Relaxed point defects in Te7Ca10Sb2 (I-4m2)

Each is one defect in a periodic cell, named by the atoms that it adds and removes. Nearby atoms may have rearranged, and its site needn't be the most stable one. Unless it was free, the lattice is the bulk crystal's, which may come from another functional.

One Te vacancy (Ca50Sb10Te34), relaxed in r2SCAN+rVV10:
94
Lattice="-4.4798 8.9597 0 8.9597 4.4798 0 -2.2399 -2.2399 -30.6713" pbc="T T T"
Te 0 -0.001 -27.518
Ca -2.24 2.24 -27.486
Ca 2.241 2.239 -27.49
Te -4.48 4.481 -27.518
Te 0.001 4.479 -27.517
Te 4.479 4.481 -27.518
Ca -2.238 6.72 -27.49
Ca 2.239 6.721 -27.49
Te 0 8.96 -27.53
Ca 2.238 11.199 -27.491
Ca 0.001 -0.001 -24.367
Ca -4.48 4.479 -24.366
Ca 0 4.48 -24.363
Ca 4.479 4.481 -24.366
Ca -0.001 8.96 -24.373
Te -2.239 2.24 -24.287
Te 2.24 2.24 -24.289
Te -2.24 6.719 -24.289
Te 2.239 6.72 -24.289
Te 2.239 11.199 -24.29
Te 0.001 0.001 -21.229
Te -4.478 4.477 -21.228
Te 0 4.48 -21.22
Te 4.478 4.483 -21.228
Te -0.002 8.958 -21.232
Ca -2.238 2.238 -21.01
Ca 2.242 2.24 -21.013
Ca -2.241 6.719 -21.013
Ca 2.238 6.721 -21.011
Ca 2.24 11.199 -21.014
Ca -0.002 0.004 -18.197
Ca 0 4.48 -18.186
Ca 4.482 4.489 -18.196
Ca 0.002 8.955 -18.199
Ca 4.478 8.95 -18.196
Sb 2.246 2.24 -17.571
Sb -2.246 6.719 -17.571
Sb 2.24 11.199 -17.611
Sb -2.238 2.228 -17.548
Sb 2.237 6.731 -17.548
Ca 6.721 4.409 -15.293
Ca -2.253 4.481 -15.315
Ca 2.253 4.479 -15.316
Ca -2.239 8.96 -15.313
Ca 2.238 9.03 -15.294
Sb 0 4.48 -13.079
Sb -0.007 -0.017 -13.044
Sb 4.488 4.464 -13.041
Sb 0.007 8.977 -13.043
Sb 4.471 8.976 -13.042
Ca -2.243 2.237 -12.457
Ca 2.243 6.723 -12.456
Ca 2.232 2.238 -12.443
Ca -2.232 6.722 -12.443
Ca 2.24 11.199 -12.196
Ca -0.036 -0.029 -9.659
Ca 4.505 4.444 -9.658
Ca 0 4.48 -9.659
Ca 0.036 8.989 -9.659
Ca 4.454 8.995 -9.659
Te 2.236 2.226 -9.431
Te -2.236 6.734 -9.431
Te 2.253 6.718 -9.439
Te 6.706 6.721 -9.439
Ca 2.24 11.2 -6.46
Te -0.013 -0.01 -6.418
Te 0 4.48 -6.392
Te 4.489 4.467 -6.418
Te 0.013 8.969 -6.418
Te 4.47 8.973 -6.418
Ca 2.234 2.236 -6.317
Ca -2.235 6.724 -6.317
Ca 2.244 6.714 -6.321
Ca 6.715 6.725 -6.321
Ca -0.009 -0.004 -3.213
Te 2.237 2.234 -3.178
Ca 0 4.48 -3.2
Ca 4.484 4.471 -3.213
Te -2.237 6.725 -3.178
Te 2.245 6.717 -3.18
Te 6.714 6.723 -3.18
Ca 0.009 8.964 -3.212
Ca 4.475 8.968 -3.213
Te 2.24 11.2 -3.239
Te -0.003 0 -0.019
Ca 2.239 2.238 -0.012
Te 0 4.48 -0.011
Te 4.48 4.478 -0.019
Ca -2.24 6.721 -0.012
Ca 2.242 6.719 -0.012
Ca 6.718 6.72 -0.013
Te 0.002 8.96 -0.019
Te 4.479 8.962 -0.019
Ca 2.24 11.199 -0.04
